Relaxed structures from a DFT study of F on Se's site in free-standing monolayer InSe

They can include metastable forms and reference structures, such as a clean host or a free molecule. Learned potentials proposed many of the starting structures, and made any amorphous part.

A slab (FIn72Se71, net moment 1 μB), relaxed in rev-vdW-DF2:
144
Lattice="24.2958 0 0 -12.1479 21.0408 0 0 0 21" pbc="T T F"
Se 0.004 2.335 7.693
Se 4.096 2.317 7.829
Se 20.211 2.319 7.821
Se -2.026 5.885 7.818
Se 2.037 5.884 7.824
Se -10.082 19.842 7.828
Se 10.096 19.843 7.825
Se 8.111 2.336 7.903
Se 12.152 2.337 7.912
Se 16.195 2.337 7.898
Se 6.087 5.845 7.896
Se 10.13 5.843 7.917
Se 14.173 5.844 7.914
Se 18.218 5.848 7.891
Se -4.05 9.354 7.899
Se 0.007 9.376 7.865
Se 4.061 9.352 7.904
Se 8.105 9.35 7.919
Se 12.151 9.35 7.922
Se 16.198 9.352 7.914
Se -6.072 12.855 7.913
Se -2.02 12.863 7.895
Se 2.034 12.861 7.898
Se 6.083 12.854 7.916
Se 10.128 12.853 7.919
Se 14.177 12.854 7.918
Se -8.091 16.355 7.905
Se -4.038 16.357 7.897
Se 0.007 16.361 7.9
Se 4.052 16.355 7.898
Se 8.105 16.355 7.905
Se 12.154 16.354 7.898
Se -6.043 19.854 7.87
Se -2.011 19.866 7.897
Se 2.024 19.866 7.896
Se 6.057 19.854 7.867
In 0.006 0.014 8.996
In -2.006 3.498 8.99
In 2.015 3.495 8.994
In 0.004 7.031 9.121
In -8.072 21.025 9.129
In 8.087 21.03 9.123
In 6.081 3.505 9.175
In 10.13 3.505 9.205
In 14.176 3.505 9.2
In 18.226 3.506 9.168
In -4.045 7.01 9.168
In 4.056 7.009 9.175
In 8.106 7.013 9.203
In 12.152 7.012 9.209
In 16.198 7.013 9.196
In -6.071 10.518 9.202
In -2.018 10.525 9.177
In 2.029 10.523 9.18
In 6.08 10.518 9.208
In 10.127 10.518 9.213
In 14.175 10.518 9.21
In -8.094 14.022 9.206
In -4.042 14.024 9.194
In 0.007 14.025 9.189
In 4.055 14.024 9.196
In 8.104 14.024 9.209
In 12.152 14.022 9.204
In -10.118 17.53 9.177
In -6.06 17.527 9.182
In -2.017 17.529 9.189
In 2.031 17.529 9.189
In 6.074 17.528 9.18
In 10.131 17.533 9.176
In -4.036 21.033 9.181
In 0.007 21.036 9.193
In 4.05 21.034 9.177
In 0.006 0.042 11.824
In -1.979 3.478 11.819
In 1.997 3.482 11.822
In 0.004 7.013 11.926
In -8.089 21.035 11.935
In 8.101 21.036 11.928
In 6.048 3.498 11.987
In 10.119 3.502 12.014
In 14.186 3.502 12.009
In 18.257 3.502 11.98
In -4.026 6.982 11.98
In 4.033 6.982 11.987
In 8.097 7.008 12.011
In 12.152 7.01 12.018
In 16.206 7.009 12.004
In -6.063 10.51 12.01
In -2.017 10.513 11.984
In 2.024 10.513 11.987
In 6.071 10.51 12.017
In 10.125 10.519 12.022
In 14.177 10.519 12.018
In -8.096 14.033 12.015
In -4.043 14.023 12.001
In 0.006 14.021 11.997
In 4.054 14.024 12.004
In 8.106 14.035 12.017
In 12.152 14.032 12.012
In -6.067 17.534 11.989
In -2.019 17.53 11.997
In 2.032 17.531 11.997
In 6.079 17.537 11.987
In -10.13 17.564 11.989
In 10.142 17.565 11.988
In -4.046 21.035 11.988
In 0.007 21.038 12
In 4.06 21.038 11.984
F 0.016 2.33 12.393
Se 3.951 2.331 13.219
Se 20.356 2.335 13.21
Se -1.965 5.749 13.21
Se 1.971 5.749 13.216
Se -10.168 19.963 13.22
Se 10.179 19.967 13.218
Se 8.071 2.33 13.281
Se 12.154 2.332 13.294
Se 16.236 2.333 13.276
Se 6.056 5.827 13.282
Se 10.121 5.839 13.302
Se 14.185 5.839 13.299
Se 18.246 5.831 13.277
Se -4.025 9.318 13.276
Se 0.003 9.317 13.263
Se 4.031 9.318 13.28
Se 8.097 9.343 13.305
Se 12.152 9.349 13.307
Se 16.207 9.344 13.3
Se -2.018 12.846 13.284
Se 2.028 12.845 13.286
Se -6.066 12.855 13.294
Se 6.076 12.856 13.298
Se 10.13 12.864 13.306
Se 14.176 12.863 13.304
Se -8.107 16.394 13.281
Se -4.048 16.365 13.286
Se 0.007 16.361 13.285
Se 4.061 16.367 13.287
Se 8.118 16.397 13.281
Se 12.154 16.39 13.283
Se -6.091 19.882 13.266
Se -2.024 19.871 13.285
Se 2.039 19.872 13.283
Se 6.104 19.885 13.264

A slab (FIn72Se71, charge -1), relaxed in rev-vdW-DF2:
144
Lattice="24.2958 0 0 -12.1479 21.0408 0 0 0 21" pbc="T T F"
Se 20.21 2.292 7.749
Se -2.016 5.859 7.739
Se 4.071 2.344 7.831
Se 8.117 2.333 7.816
Se 12.148 2.329 7.817
Se 16.177 2.321 7.812
Se -0.024 2.368 7.789
Se 2.048 5.843 7.831
Se 18.229 5.839 7.817
Se 6.094 5.864 7.83
Se 10.14 5.857 7.829
Se 14.182 5.851 7.825
Se 0.005 9.343 7.836
Se 4.061 9.352 7.85
Se 8.115 9.374 7.844
Se 12.16 9.373 7.848
Se 16.201 9.364 7.849
Se -2.034 12.848 7.849
Se -0.014 16.347 7.849
Se 4.036 16.348 7.848
Se -10.127 19.905 7.839
Se -6.079 19.875 7.847
Se -2.036 19.86 7.843
Se 2.005 19.851 7.834
Se 6.056 19.853 7.84
Se -4.055 9.343 7.853
Se 2.02 12.844 7.852
Se -6.087 12.863 7.873
Se 6.08 12.866 7.858
Se 10.133 12.884 7.862
Se 14.173 12.883 7.871
Se -8.119 16.386 7.877
Se -4.063 16.358 7.854
Se 8.102 16.38 7.867
Se 12.143 16.4 7.87
Se 10.114 19.902 7.853
In 4.037 0.011 9.139
In 8.09 0.004 9.126
In 20.229 0.018 9.133
In 1.981 3.475 9.07
In 6.095 3.516 9.101
In 10.134 3.51 9.105
In 14.175 3.504 9.105
In 18.243 3.474 9.072
In -4.004 6.969 9.101
In -0.023 6.975 9.089
In 4.056 7.006 9.131
In 8.117 7.028 9.12
In 12.167 7.024 9.12
In 16.22 7.008 9.114
In -2.022 10.501 9.13
In 2.02 10.501 9.135
In 6.082 10.525 9.138
In 10.137 10.544 9.14
In 14.185 10.537 9.144
In -4.051 14.022 9.148
In -0.009 14.009 9.139
In 4.041 14.017 9.142
In -6.081 17.545 9.146
In -2.036 17.524 9.137
In 2.013 17.521 9.133
In 6.059 17.532 9.139
In -0.008 21.037 9.119
In 4.037 21.03 9.114
In -0.003 0.063 9.192
In 22.197 3.53 9.162
In -6.065 10.515 9.151
In 8.102 14.047 9.151
In -8.101 14.053 9.165
In 12.151 14.069 9.156
In -10.138 17.599 9.161
In 10.119 17.591 9.156
In 4.004 0.037 11.949
In 8.08 0.002 11.933
In 2.25 3.536 11.876
In 6.176 3.525 11.902
In 10.162 3.512 11.91
In 14.18 3.501 11.909
In 18.231 3.472 11.88
In -3.953 6.865 11.914
In -0.008 6.903 11.899
In 4.073 7.007 11.939
In 8.132 7.036 11.925
In 12.176 7.027 11.925
In 16.23 7.006 11.919
In -2.019 10.469 11.935
In 2.01 10.472 11.941
In 6.083 10.524 11.944
In 10.143 10.549 11.945
In -0.015 13.996 11.946
In 4.032 14.002 11.948
In -2.043 17.519 11.943
In 2.005 17.514 11.94
In 6.046 17.517 11.943
In -0.017 21.034 11.925
In 4.02 21.028 11.921
In -0.209 0.491 12.014
In 22.461 3.054 11.993
In -6.045 10.487 11.958
In 14.193 10.54 11.951
In -4.052 14.012 11.954
In -8.107 14.071 11.972
In 8.1 14.052 11.957
In 12.154 14.081 11.962
In -6.091 17.549 11.951
In 10.12 17.62 11.965
In -10.184 17.69 11.969
In 8.04 21.029 11.954
F 0.937 2.28 12.952
Se -1.947 5.59 13.146
Se 8.162 2.343 13.219
Se 12.162 2.334 13.211
Se 16.183 2.329 13.193
Se 20.159 2.304 13.244
Se 4.202 2.373 13.229
Se 2.053 5.818 13.222
Se 10.152 5.85 13.206
Se 14.193 5.841 13.203
Se 18.243 5.808 13.185
Se 6.121 5.857 13.211
Se -4.021 9.252 13.198
Se -0.005 9.261 13.202
Se 4.062 9.343 13.229
Se 16.206 9.338 13.23
Se 8.121 9.366 13.227
Se 12.163 9.361 13.226
Se -6.079 12.848 13.236
Se -2.032 12.815 13.231
Se 2.008 12.817 13.23
Se 6.073 12.859 13.235
Se 10.132 12.883 13.24
Se 14.17 12.878 13.247
Se -0.02 16.34 13.228
Se 4.02 16.337 13.234
Se -8.146 16.435 13.229
Se -4.067 16.357 13.236
Se 8.09 16.388 13.234
Se 12.137 16.418 13.248
Se 6.011 19.842 13.231
Se -6.098 19.89 13.225
Se -2.042 19.865 13.217
Se 1.994 19.856 13.217
Se -10.272 20.069 13.172
Se 10.084 19.934 13.261
